Relaxed surfaces of PNi16Sn3TeCuSeGe (I4mm)

Miller indices refer to the conventional cell with roughly a = 3.7 Å, c = 45.4 Å. A slab's termination, or an adsorbate's site, needn't be the most stable one. Unless it was free, the lattice is the bulk crystal's, which may come from another functional.

A (105) slab (3 Cu, 3 Ge, 48 Ni, 3 P, 3 Se, 9 Sn and 3 Te atoms, net moment 1 μB), relaxed in r2SCAN with the first 26 atoms held:
72
Lattice="3.7088 0 0 -1.8544 24.4426 0 0 0 24.4369" pbc="T T F"
Ni 0 1.636 10.434
Ni 0 11.749 10.572
Ni 0 21.986 10.76
Ni 1.854 7.641 10.892
Cu 1.854 3.369 11.144
Ni 1.854 17.872 11.078
Ni 1.854 13.257 11.19
Ni 1.854 23.659 11.446
Sn 0 9.319 11.579
Ni 0 14.815 11.828
Sn 0 19.578 11.777
Ni 1.854 0.932 12.149
Se 1.854 5.66 12.083
Ni 1.854 11.046 12.287
P 1.854 16 12.314
Ni 1.854 21.283 12.476
Ni 0 6.938 12.607
Te 0 2.544 12.81
Ni 0 17.169 12.793
Ge 0 12.583 12.918
Sn 0 22.988 13.175
Ni 1.854 8.665 13.315
Ni 1.854 14.112 13.544
Ni 1.854 18.908 13.507
Ni 0 0.229 13.865
Ni 0 10.342 14.003
Ni 0 13.256 7.456
Ni 0 23.412 7.485
Te 0 3.041 7.589
Ni 1.854 9.08 7.77
Sn 0 10.772 7.966
Ni 1.854 14.603 7.988
Ni 1.854 19.229 7.985
Ni 0 0.546 8.116
Sn 0 20.964 8.226
Ni 0 16.123 8.586
Se 1.854 6.959 8.663
Ni 1.854 2.248 8.942
Cu 1.854 4.621 8.86
Ni 1.854 12.366 8.872
P 1.854 17.267 8.862
Ni 1.854 22.632 9.018
Ni 0 8.299 9.196
Ni 0 18.492 9.392
Ge 0 13.963 9.614
Sn 0 24.344 9.795
Ni 1.854 10.106 9.921
Ni 1.854 20.36 10.111
Ni 1.854 15.513 10.217
Ni 0 20.585 14.173
Ni 1.854 6.192 14.283
Ni 1.854 16.482 14.413
Ni 1.854 11.864 14.475
Cu 1.854 1.886 14.776
Ni 1.854 22.205 14.805
Sn 0 8.009 15.122
Ni 0 13.421 15.231
Sn 0 18.225 15.308
Ni 0 23.848 15.619
Se 1.854 4.24 15.747
Ni 1.854 9.802 15.685
Ni 0 5.509 15.809
P 1.854 14.619 15.771
Ni 1.854 19.944 15.785
Ni 0 15.749 15.974
Ge 0 11.199 16.264
Te 0 0.862 16.487
Ni 1.854 7.03 16.483
Ni 1.854 12.583 16.686
Ni 1.854 17.214 16.679
Sn 0 21.343 16.738
Ni 1.854 22.923 17.063
